Relaxed structures: I4/mmm Gd2BiO2(001) on Pm-3m ScAl3(100)

9 cells of Gd2BiO2(001) on 8 of ScAl3(100), with [100] along [011]; the film is strained by −0.9% and −0.9% in the plane and +0.7% along its normal. The learned potential PET-MAD placed the film on the substrate, for up to three pairs of terminations. DFT then relaxed up to 6 Å on each side of the interface, with the rest of the substrate held and the rest of the film rigid, and the same atoms of each slab alone.

The interface (72 Al, 18 Bi, 36 Gd, 36 O and 24 Sc atoms), relaxed in r2SCAN+rVV10:
186
Lattice="8.1589 8.1589 0 -8.1589 8.1589 0 0 0 38.4" pbc="T T F"
Al -2.04 2.045 7.029
Al 2.039 2.045 7.029
Al -6.12 6.124 7.029
Al -2.04 6.124 7.029
Al 2.039 6.124 7.029
Al 6.119 6.124 7.029
Al -2.04 10.204 7.029
Al 2.039 10.204 7.029
Sc 0 0.003 7.051
Sc -4.08 4.083 7.051
Sc 0 4.083 7.051
Sc 4.079 4.083 7.051
Sc -4.08 8.162 7.051
Sc 0 8.162 7.051
Sc 4.079 8.162 7.051
Sc 0 12.242 7.051
Al 0 2.043 9.058
Al -2.038 4.086 9.058
Al 2.042 4.086 9.058
Al -4.079 6.122 9.058
Al 0 6.122 9.058
Al 4.08 6.122 9.058
Al -6.117 8.165 9.058
Al -2.038 8.165 9.058
Al 2.042 8.165 9.058
Al 6.121 8.165 9.058
Al -4.079 10.202 9.058
Al 0 10.202 9.058
Al 4.08 10.202 9.058
Al -2.038 12.245 9.058
Al 2.042 12.245 9.058
Al 0 14.281 9.058
Sc 0 0.001 11.132
Al -2.039 2.042 11.125
Al 2.041 2.042 11.125
Sc -4.08 4.08 11.132
Sc 0 4.08 11.132
Sc 4.079 4.08 11.132
Al -6.118 6.121 11.125
Al -2.039 6.121 11.125
Al 2.041 6.121 11.125
Al 6.12 6.121 11.125
Sc -4.08 8.16 11.132
Sc 0 8.16 11.132
Sc 4.079 8.16 11.132
Al -2.039 10.201 11.125
Al 2.041 10.201 11.125
Sc 0 12.239 11.132
Al 2.033 4.05 13.141
Al -0.03 6.113 13.14
Al 4.094 6.107 13.114
Al 2.027 8.174 13.113
Al 0.004 2.023 13.18
Al -2.057 4.084 13.179
Al -4.092 6.13 13.232
Al -6.11 8.147 13.232
Al -2.076 8.159 13.189
Al 6.153 8.166 13.152
Al -4.081 10.163 13.19
Al -0.014 10.217 13.163
Al 4.086 10.232 13.151
Al -2.022 12.226 13.164
Al 2.042 12.264 13.203
Al 0.025 14.281 13.204
Sc 4.083 8.163 15.032
Sc -0.004 4.076 15.146
Al 2.033 6.112 15.121
Sc -0.012 8.158 15.099
Sc -4.081 12.227 15.102
Al 2.035 10.199 15.213
Sc -0.002 12.237 15.249
Al -2.04 14.274 15.216
Al 2.036 2.043 15.322
Sc -4.083 4.082 15.266
Al -2.037 6.116 15.319
Sc -8.157 8.156 15.269
Al -2.043 10.196 15.329
Al 6.118 10.198 15.275
Sc -4.086 8.153 15.371
Al 2.033 14.272 15.479
Al 4.032 6.16 17.034
Al 2.079 8.113 17.03
Al 2.071 4.164 17.173
Al 0.084 6.152 17.169
Al 5.96 8.109 17.215
Al 4.028 10.042 17.21
Al -0.002 2.117 17.329
Al -1.965 4.079 17.325
Al 0.073 10.086 17.254
Al -2.15 12.31 17.257
Al -1.868 8.124 17.396
Al -4.114 10.369 17.399
Al 2.027 12.135 17.448
Al -0.102 14.263 17.452
Al -4.017 6.031 17.607
Al -6.206 8.221 17.612
Gd 7.269 8.531 20.05
Gd 4.467 11.332 20.049
Gd 1.757 3.03 20.098
Gd -1.033 5.821 20.096
Gd 4.515 5.791 20.056
Gd -3.726 8.499 20.07
Gd 1.727 8.579 20.056
Gd -0.956 11.27 20.064
Gd 1.787 14.013 20.15
O 3.118 7.183 21.11
O 3.111 9.915 21.149
O 5.843 9.908 21.126
O 0.398 1.726 21.246
O 3.123 4.449 21.158
O -2.338 4.463 21.244
O 0.386 4.45 21.155
O -2.341 7.18 21.232
O 0.384 7.188 21.157
O 5.85 7.175 21.15
O -5.044 9.882 21.235
O -2.326 9.898 21.163
O 0.392 9.907 21.201
O -2.316 12.615 21.203
O 0.396 12.62 21.213
O -5.036 7.188 21.297
O 3.124 12.623 21.26
O 0.399 15.348 21.263
Gd -0.974 3.09 22.349
Gd 1.756 5.821 22.293
Gd -0.974 8.548 22.345
Gd 4.484 8.549 22.28
Gd -3.676 11.249 22.346
Gd -3.681 5.821 22.421
Gd -6.403 8.542 22.423
Gd 1.757 11.256 22.364
Gd -0.967 13.98 22.366
Bi 1.754 3.1 24.618
Bi -0.965 5.82 24.618
Bi 4.474 5.82 24.618
Bi -3.685 8.539 24.618
Bi 1.754 8.539 24.618
Bi 7.194 8.539 24.618
Bi -0.965 11.259 24.618
Bi 4.474 11.259 24.618
Bi 1.754 13.979 24.618
Gd -0.969 3.101 26.833
Gd -3.688 5.82 26.833
Gd 1.751 5.82 26.833
Gd -6.408 8.54 26.833
Gd -0.969 8.54 26.833
Gd 4.471 8.54 26.833
Gd -3.688 11.259 26.833
Gd 1.751 11.259 26.833
Gd -0.969 13.979 26.833
O 0.393 1.74 27.922
O -2.326 4.46 27.922
O 0.393 4.459 27.921
O 3.113 4.46 27.922
O -5.046 7.179 27.922
O -2.326 7.179 27.921
O 0.393 7.179 27.922
O 3.113 7.179 27.921
O 5.832 7.179 27.922
O -5.046 9.899 27.921
O -2.327 9.899 27.922
O 0.393 9.899 27.921
O 3.113 9.899 27.922
O 5.832 9.899 27.921
O -2.326 12.618 27.921
O 0.393 12.619 27.922
O 3.113 12.618 27.921
O 0.393 15.338 27.921
Gd 1.753 3.099 29.046
Gd -0.967 5.818 29.046
Gd 4.472 5.818 29.046
Gd -3.687 8.538 29.046
Gd 1.752 8.538 29.046
Gd 7.192 8.538 29.046
Gd -0.967 11.258 29.046
Gd 4.472 11.258 29.046
Gd 1.753 13.977 29.046
Bi -0.969 3.108 31.511
Bi -3.689 5.828 31.511
Bi 1.751 5.828 31.511
Bi -6.408 8.547 31.511
Bi -0.969 8.547 31.511
Bi 4.47 8.547 31.511
Bi -3.689 11.267 31.511
Bi 1.751 11.267 31.511
Bi -0.969 13.986 31.511

The strained slab of I4/mmm Gd2BiO2(001) alone (18 Bi, 36 Gd and 36 O atoms), relaxed in r2SCAN+rVV10:
90
Lattice="8.1589 8.1589 0 -8.1589 8.1589 0 0 0 25.6" pbc="T T F"
Gd 1.742 3.081 7.084
Gd -0.978 5.8 7.084
Gd 4.461 5.8 7.084
Gd -3.697 8.52 7.084
Gd 1.742 8.52 7.084
Gd 7.181 8.52 7.084
Gd -0.978 11.239 7.084
Gd 4.461 11.239 7.084
Gd 1.742 13.959 7.084
O 0.382 1.721 8.133
O -2.338 4.441 8.133
O 0.382 4.441 8.133
O 3.101 4.441 8.133
O -5.058 7.16 8.133
O -2.338 7.16 8.133
O 0.382 7.16 8.133
O 3.101 7.16 8.133
O 5.821 7.16 8.133
O -5.057 9.88 8.133
O -2.338 9.88 8.133
O 0.382 9.88 8.133
O 3.101 9.88 8.133
O 5.821 9.88 8.133
O -2.338 12.599 8.133
O 0.382 12.6 8.133
O 3.101 12.599 8.133
O 0.382 15.319 8.133
Gd -0.978 3.081 9.377
Gd -3.698 5.8 9.377
Gd 1.741 5.8 9.377
Gd -6.417 8.52 9.377
Gd -0.978 8.52 9.377
Gd 4.461 8.52 9.377
Gd -3.698 11.239 9.377
Gd 1.741 11.239 9.377
Gd -0.978 13.959 9.377
Bi 1.741 3.081 11.489
Bi -0.979 5.8 11.489
Bi 4.46 5.8 11.489
Bi -3.699 8.52 11.489
Bi 1.741 8.52 11.489
Bi 7.18 8.52 11.489
Bi -0.979 11.239 11.489
Bi 4.46 11.239 11.489
Bi 1.741 13.959 11.489
Gd -0.982 3.081 13.703
Gd -3.702 5.801 13.703
Gd 1.737 5.801 13.703
Gd -6.422 8.52 13.703
Gd -0.982 8.52 13.703
Gd 4.457 8.52 13.703
Gd -3.702 11.24 13.703
Gd 1.737 11.24 13.703
Gd -0.982 13.96 13.703
O 0.379 1.721 14.793
O -2.34 4.44 14.793
O 0.38 4.44 14.792
O 3.099 4.44 14.793
O -5.06 7.16 14.793
O -2.34 7.159 14.792
O 0.38 7.16 14.793
O 3.099 7.159 14.792
O 5.819 7.16 14.793
O -5.06 9.879 14.792
O -2.34 9.88 14.793
O 0.38 9.879 14.792
O 3.099 9.88 14.793
O 5.819 9.879 14.792
O -2.34 12.599 14.792
O 0.379 12.599 14.793
O 3.099 12.599 14.792
O 0.38 15.318 14.792
Gd 1.739 3.079 15.916
Gd -0.981 5.799 15.916
Gd 4.459 5.799 15.916
Gd -3.7 8.518 15.916
Gd 1.739 8.518 15.916
Gd 7.178 8.518 15.916
Gd -0.981 11.238 15.916
Gd 4.458 11.238 15.916
Gd 1.739 13.958 15.916
Bi -0.983 3.088 18.382
Bi -3.702 5.808 18.382
Bi 1.737 5.808 18.382
Bi -6.422 8.528 18.382
Bi -0.983 8.528 18.382
Bi 4.457 8.528 18.382
Bi -3.702 11.247 18.382
Bi 1.737 11.247 18.382
Bi -0.983 13.967 18.382

The interface (72 Al, 18 Bi, 36 Gd, 36 O and 24 Sc atoms), relaxed in r2SCAN+rVV10:
186
Lattice="8.1589 8.1589 0 -8.1589 8.1589 0 0 0 38.4" pbc="T T F"
Al 0.001 2.037 7.454
Al -2.042 4.082 7.454
Al 2.038 4.082 7.454
Al -4.079 6.117 7.454
Al 0.001 6.117 7.454
Al 4.08 6.117 7.454
Al -6.121 8.161 7.454
Al -2.042 8.161 7.454
Al 2.038 8.161 7.454
Al 6.117 8.161 7.454
Al -4.079 10.196 7.454
Al 0.001 10.196 7.454
Al 4.08 10.196 7.454
Al -2.042 12.24 7.454
Al 2.038 12.24 7.454
Al 0.001 14.276 7.454
Al -2.04 2.041 9.495
Al 2.039 2.041 9.495
Al -6.12 6.12 9.495
Al -2.041 6.12 9.495
Al 2.039 6.12 9.495
Al 6.118 6.12 9.495
Al -2.041 10.199 9.495
Al 2.039 10.2 9.495
Sc -0.002 4.078 9.554
Sc 4.077 4.078 9.554
Sc -4.081 8.158 9.554
Sc -0.002 8.158 9.554
Sc 4.077 8.158 9.554
Sc 8.157 8.158 9.554
Sc -0.002 12.237 9.554
Sc 4.077 12.237 9.554
Al -0.002 2.039 11.583
Al -2.039 4.08 11.584
Al 2.04 4.08 11.584
Al -4.082 6.118 11.583
Al -0.002 6.118 11.583
Al 4.077 6.118 11.583
Al -6.119 8.159 11.584
Al -2.039 8.159 11.584
Al 2.04 8.159 11.584
Al 6.12 8.159 11.584
Al -4.082 10.198 11.583
Al -0.002 10.198 11.583
Al 4.077 10.198 11.583
Al -2.039 12.239 11.584
Al 2.04 12.239 11.584
Al -0.002 14.277 11.583
Al -2.017 2.039 13.607
Sc -4.079 4.097 13.635
Sc 0.016 4.087 13.637
Al -6.12 6.139 13.627
Al -2.041 6.138 13.629
Al 2.041 6.1 13.629
Sc -0.015 8.15 13.636
Sc 4.08 8.14 13.633
Sc -8.145 8.15 13.638
Sc -4.08 8.163 13.638
Al -2.059 10.199 13.648
Al 2.017 10.198 13.606
Sc -4.08 12.235 13.64
Sc -0.017 12.247 13.636
Al -2.042 14.26 13.632
Al -6.102 10.199 13.651
Al -2.009 4.106 15.633
Al 2.017 8.126 15.635
Al 6.144 8.131 15.642
Al -0.063 10.199 15.646
Al 4.083 10.194 15.553
Al 2.01 12.271 15.628
Al 0.058 2.04 15.653
Al 2.067 4.074 15.735
Al 0.003 6.119 15.716
Al 4.078 6.087 15.723
Al -4.082 6.157 15.712
Al -6.094 8.166 15.732
Al -2.067 8.168 15.73
Al -2.068 12.232 15.734
Al -0.002 14.279 15.717
Al -4.078 10.199 15.751
Al -2.036 2.042 17.335
Al 2.034 10.201 17.314
Al 2.036 2.039 17.628
Al -2.042 6.08 17.601
Al 2.041 6.164 17.62
Al 6.117 6.16 17.616
Al -2.034 10.198 17.627
Sc 4.075 12.134 17.619
Al 2.041 14.235 17.607
Sc 4.074 8.276 17.656
Sc -0.012 0.052 17.788
Sc -0.013 4.028 17.788
Sc 0.017 8.218 17.778
Sc 0.019 12.18 17.781
Sc -4.078 8.159 17.975
Sc -4.078 12.235 17.979
Bi 1.498 10.184 19.95
Bi -1.433 2.027 19.961
Bi -4.07 5.442 19.99
Bi 4.081 6.763 19.997
Bi 1.524 4.671 20.162
Bi -6.637 7.518 20.158
Bi -1.464 7.472 20.159
Bi -4.054 10.185 20.21
Bi -1.471 12.877 20.162
Gd 4.105 10.173 22.191
Gd -1.338 4.767 22.269
Gd 1.392 7.423 22.264
Gd 6.82 7.426 22.267
Gd -1.362 10.177 22.34
Gd 1.392 12.929 22.263
Gd 1.417 2.018 22.358
Gd 4.106 4.682 22.364
Gd -4.052 7.513 22.363
O -2.71 3.373 23.335
O 2.761 8.819 23.333
O 5.449 8.819 23.335
O 2.761 11.533 23.331
O 0.006 0.649 23.404
O 0.006 3.386 23.407
O 0.027 6.097 23.407
O 0.046 8.808 23.394
O 0.046 11.545 23.395
O 0.027 14.256 23.406
O 2.734 3.364 23.527
O -5.424 6.094 23.456
O -2.683 6.094 23.458
O 2.735 6.1 23.458
O 5.476 6.101 23.459
O -5.425 8.83 23.526
O -2.675 8.832 23.517
O -2.675 11.521 23.519
Gd -1.364 2.017 24.539
Gd 1.414 10.177 24.533
Gd -4.054 4.718 24.561
Gd 1.363 4.745 24.612
Gd -6.797 7.449 24.611
Gd -1.308 7.452 24.607
Gd 4.105 7.475 24.563
Gd -1.308 12.902 24.607
Gd -4.048 10.177 24.681
Bi 1.387 2.018 26.762
Bi -1.333 4.737 26.762
Bi 4.106 4.737 26.762
Bi -4.052 7.457 26.762
Bi 1.387 7.457 26.762
Bi 6.826 7.457 26.762
Bi -1.333 10.177 26.762
Bi 4.106 10.177 26.762
Bi 1.387 12.896 26.762
Gd -1.331 2.017 28.83
Gd -4.051 4.737 28.83
Gd 1.388 4.737 28.83
Gd -6.771 7.457 28.83
Gd -1.331 7.457 28.83
Gd 4.108 7.457 28.83
Gd -4.051 10.176 28.83
Gd 1.388 10.176 28.83
Gd -1.331 12.896 28.83
O 0.03 0.658 30.055
O -2.689 3.377 30.055
O 0.032 3.379 30.055
O 2.75 3.377 30.055
O -5.409 6.097 30.055
O -2.688 6.099 30.055
O 0.03 6.097 30.055
O 2.752 6.099 30.055
O 5.469 6.097 30.055
O -5.407 8.819 30.055
O -2.689 8.817 30.055
O 0.032 8.819 30.055
O 2.75 8.817 30.055
O 5.471 8.819 30.055
O -2.688 11.538 30.055
O 0.03 11.536 30.055
O 2.752 11.538 30.055
O 0.032 14.258 30.055
Gd 1.391 2.019 31.033
Gd -1.329 4.738 31.033
Gd 4.11 4.738 31.033
Gd -4.049 7.458 31.033
Gd 1.391 7.458 31.033
Gd 6.83 7.458 31.033
Gd -1.329 10.178 31.033
Gd 4.11 10.178 31.033
Gd 1.391 12.897 31.033

The strained slab of I4/mmm Gd2BiO2(001) alone (18 Bi, 36 Gd and 36 O atoms), relaxed in r2SCAN+rVV10:
90
Lattice="8.1589 8.1589 0 -8.1589 8.1589 0 0 0 25.6" pbc="T T F"
Bi -0.631 2.038 7.102
Bi -4.082 5.452 7.095
Bi 4.12 6.733 7.091
Bi -1.679 7.828 7.148
Bi 0.653 10.153 7.086
Bi -1.71 12.551 7.147
Bi 1.72 4.368 7.151
Bi -6.408 7.791 7.151
Bi -4.06 10.175 7.187
Gd -1.336 4.73 9.539
Gd 1.387 7.458 9.537
Gd 6.821 7.46 9.538
Gd 4.109 10.177 9.455
Gd 1.39 12.895 9.538
Gd 1.405 2.015 9.721
Gd 4.102 4.714 9.721
Gd -4.054 7.477 9.721
Gd -1.357 10.177 9.721
O -2.714 3.356 10.642
O 2.765 8.835 10.635
O 5.445 8.836 10.64
O 2.765 11.515 10.636
O 0.025 6.096 10.67
O 0.025 14.255 10.67
O -0.009 0.632 10.796
O -0.009 3.4 10.797
O -5.438 6.062 10.796
O -2.671 6.062 10.794
O 2.72 6.13 10.794
O 5.488 6.13 10.794
O 0.059 8.791 10.793
O 0.059 11.559 10.792
O 2.739 3.38 10.896
O -5.418 8.81 10.896
O -2.689 8.811 10.895
O -2.691 11.541 10.895
Gd 4.104 7.499 11.849
Gd 1.429 10.175 11.847
Gd -1.378 2.016 11.852
Gd -4.054 4.693 11.85
Gd 1.35 4.77 11.913
Gd -6.808 7.421 11.913
Gd -1.3 7.421 11.912
Gd -1.3 12.93 11.911
Gd -4.055 10.175 12.016
Bi 1.386 2.016 14.138
Bi -1.334 4.736 14.138
Bi 4.106 4.736 14.138
Bi -4.053 7.455 14.138
Bi 1.386 7.455 14.138
Bi 6.825 7.455 14.138
Bi -1.334 10.175 14.138
Bi 4.106 10.175 14.138
Bi 1.386 12.895 14.138
Gd -1.332 2.016 16.206
Gd -4.052 4.736 16.206
Gd 1.387 4.736 16.206
Gd -6.772 7.455 16.206
Gd -1.332 7.455 16.206
Gd 4.107 7.455 16.206
Gd -4.052 10.175 16.206
Gd 1.387 10.175 16.206
Gd -1.332 12.895 16.206
O 0.029 0.656 17.431
O -2.69 3.376 17.431
O 0.031 3.378 17.431
O 2.749 3.376 17.431
O -5.41 6.096 17.431
O -2.689 6.098 17.431
O 0.029 6.096 17.431
O 2.751 6.098 17.431
O 5.468 6.096 17.431
O -5.408 8.817 17.431
O -2.69 8.815 17.431
O 0.031 8.817 17.431
O 2.749 8.815 17.431
O 5.47 8.817 17.431
O -2.689 11.537 17.431
O 0.029 11.535 17.431
O 2.751 11.537 17.431
O 0.031 14.257 17.431
Gd 1.39 2.017 18.41
Gd -1.33 4.737 18.41
Gd 4.109 4.737 18.41
Gd -4.05 7.457 18.41
Gd 1.39 7.457 18.41
Gd 6.829 7.457 18.41
Gd -1.33 10.176 18.41
Gd 4.109 10.176 18.41
Gd 1.39 12.896 18.41

The interface (72 Al, 18 Bi, 36 Gd, 36 O and 24 Sc atoms), relaxed in r2SCAN+rVV10:
186
Lattice="8.1589 8.1589 0 -8.1589 8.1589 0 0 0 38.4" pbc="T T F"
Al 0.001 2.037 6.987
Al -2.042 4.082 6.986
Al 2.038 4.082 6.986
Al -4.079 6.117 6.987
Al 0.001 6.117 6.987
Al 4.08 6.117 6.987
Al -6.121 8.161 6.986
Al -2.042 8.161 6.986
Al 2.038 8.161 6.986
Al 6.117 8.161 6.986
Al -4.079 10.196 6.987
Al 0.001 10.196 6.987
Al 4.08 10.196 6.987
Al -2.042 12.24 6.986
Al 2.038 12.24 6.986
Al 0.001 14.276 6.987
Al -2.04 2.041 9.028
Al 2.039 2.041 9.028
Al -6.12 6.12 9.028
Al -2.041 6.12 9.028
Al 2.039 6.12 9.028
Al 6.118 6.12 9.028
Al -2.041 10.199 9.028
Al 2.039 10.2 9.028
Sc -0.002 4.078 9.086
Sc 4.077 4.078 9.086
Sc -4.081 8.158 9.086
Sc -0.002 8.158 9.086
Sc 4.077 8.158 9.086
Sc 8.157 8.158 9.086
Sc -0.002 12.237 9.086
Sc 4.077 12.237 9.086
Al -0.002 2.039 11.116
Al -2.039 4.08 11.116
Al 2.04 4.08 11.116
Al -4.082 6.118 11.116
Al -0.002 6.118 11.116
Al 4.077 6.118 11.116
Al -6.119 8.159 11.116
Al -2.039 8.159 11.116
Al 2.04 8.159 11.116
Al 6.12 8.159 11.116
Al -4.082 10.198 11.116
Al -0.002 10.198 11.116
Al 4.077 10.198 11.116
Al -2.039 12.239 11.116
Al 2.04 12.239 11.116
Al -0.002 14.277 11.116
Al -2.041 2.039 13.127
Sc -4.087 4.086 13.146
Sc 0.007 4.086 13.146
Sc -8.152 8.151 13.146
Sc 4.072 8.151 13.146
Al -6.12 6.119 13.152
Al -2.04 6.129 13.156
Al 2.039 6.119 13.152
Sc -4.074 8.165 13.161
Sc -0.007 8.165 13.161
Al -6.109 10.198 13.157
Al -2.04 10.198 13.169
Al 2.028 10.198 13.157
Sc -4.073 12.231 13.162
Sc -0.007 12.232 13.162
Al -2.04 14.267 13.157
Al 0.017 2.039 15.152
Al -2.04 4.096 15.151
Al 2.054 4.082 15.205
Al -4.084 6.133 15.204
Al 0.003 6.133 15.204
Al 4.076 6.104 15.205
Al 6.119 8.141 15.152
Al -6.105 8.155 15.205
Al -2.04 8.173 15.242
Al 2.025 8.155 15.204
Al -4.065 10.198 15.243
Al -0.015 10.198 15.243
Al 4.061 10.198 15.152
Al -2.04 12.223 15.244
Al 2.025 12.241 15.204
Al 0.003 14.263 15.205
Al -2.04 2.039 17.037
Sc -0.028 0.028 17.128
Sc -4.052 4.051 17.125
Sc -0.029 4.051 17.125
Sc 4.107 8.187 17.127
Al 2.018 2.039 17.23
Sc 4.06 4.098 17.247
Al -2.04 6.097 17.226
Al 6.119 6.14 17.233
Sc -4.098 8.139 17.245
Sc 0.019 8.139 17.244
Al 2.061 10.198 17.229
Sc 0.02 12.257 17.246
Al -6.119 6.118 17.292
Al 2.039 6.118 17.292
Al -2.04 10.198 17.559
Gd 0.716 4.778 20.232
Gd 3.369 7.43 20.232
Gd -2.037 7.458 20.207
Gd -4.764 10.185 20.208
Gd 0.689 10.185 20.208
Gd 6.122 10.185 20.167
Gd -2.037 12.91 20.208
Gd 3.368 12.937 20.232
Gd 0.716 15.589 20.232
O -0.673 3.389 21.275
O 2.048 3.39 21.324
O -3.402 6.11 21.323
O -0.672 6.11 21.323
O 4.756 6.099 21.323
O -6.111 8.819 21.323
O -3.397 8.824 21.309
O -0.677 8.824 21.308
O 2.037 8.819 21.323
O 4.758 8.82 21.274
O 7.486 8.82 21.274
O -3.397 11.544 21.31
O -0.677 11.544 21.31
O 2.037 11.55 21.324
O 4.758 11.548 21.275
O -0.672 14.258 21.323
O 2.042 6.105 21.365
O 2.042 14.264 21.365
Gd 0.671 2.025 22.469
Gd -2.037 4.734 22.469
Gd 3.417 4.73 22.513
Gd -4.742 7.48 22.512
Gd 0.667 7.48 22.512
Gd 6.122 7.476 22.468
Gd -2.037 10.184 22.479
Gd 3.414 10.184 22.468
Gd 0.667 12.889 22.513
Bi 0.682 4.745 24.717
Bi -2.038 7.465 24.717
Bi 3.402 7.465 24.717
Bi -4.757 10.185 24.717
Bi 0.682 10.185 24.717
Bi 6.121 10.185 24.717
Bi -2.038 12.904 24.717
Bi 3.402 12.904 24.717
Bi 0.682 15.624 24.717
Gd 0.679 2.026 26.932
Gd -2.041 4.746 26.932
Gd 3.398 4.746 26.932
Gd -4.761 7.465 26.932
Gd 0.679 7.465 26.932
Gd 6.118 7.465 26.932
Gd -2.041 10.185 26.932
Gd 3.398 10.185 26.932
Gd 0.679 12.905 26.932
O -0.679 3.385 28.021
O 2.041 3.385 28.021
O -3.399 6.105 28.021
O -0.679 6.104 28.021
O 2.041 6.105 28.021
O 4.76 6.104 28.021
O -6.118 8.825 28.021
O -3.398 8.824 28.021
O -0.679 8.825 28.021
O 2.041 8.824 28.021
O 4.76 8.825 28.021
O 7.48 8.824 28.021
O -3.399 11.544 28.021
O -0.679 11.544 28.021
O 2.041 11.544 28.021
O 4.76 11.544 28.021
O -0.679 14.264 28.021
O 2.041 14.263 28.021
Gd 0.68 4.744 29.145
Gd -2.039 7.463 29.145
Gd 3.4 7.463 29.145
Gd -4.759 10.183 29.145
Gd 0.68 10.183 29.145
Gd 6.12 10.183 29.145
Gd -2.039 12.903 29.145
Gd 3.4 12.903 29.145
Gd 0.68 15.622 29.145
Bi 0.678 2.034 31.61
Bi -2.041 4.753 31.61
Bi 3.398 4.753 31.61
Bi -4.761 7.473 31.61
Bi 0.679 7.473 31.61
Bi 6.118 7.473 31.61
Bi -2.041 10.192 31.61
Bi 3.398 10.192 31.61
Bi 0.679 12.912 31.61
